Relaxed structures from a DFT study of gaseous PtBr(CO); name: bromo(carbonyl)platinum

They can include metastable forms and fragments. An ion may have rearranged or come apart. Learned potentials proposed many of the starting structures.

The neutral form of PtBr(CO) (1 Br, 1 C, 1 O and 1 Pt atoms, doublet), relaxed in ωB97X-D3(BJ):
4
pbc="F F F"
Pt 0.11 -0.377 -0.49
Br 0.513 -1.797 -2.357
C -0.213 0.748 0.98
O -0.41 1.426 1.867

The cation of PtBr(CO) (1 Br, 1 C, 1 O and 1 Pt atoms, charge +1, singlet), relaxed in ωB97X-D3(BJ):
4
pbc="F F F"
Pt 0.827 0.301 -0.978
Br -0.15 -1.771 -1.165
C -0.063 0.641 0.594
O -0.614 0.829 1.549

The anion of PtBr(CO) (1 Br, 1 C, 1 O and 1 Pt atoms, charge -1, singlet), relaxed in ωB97X-D3(BJ):
4
pbc="F F F"
Pt 0.1 -0.342 -0.451
Br 0.507 -1.797 -2.366
C -0.204 0.724 0.953
O -0.403 1.416 1.864
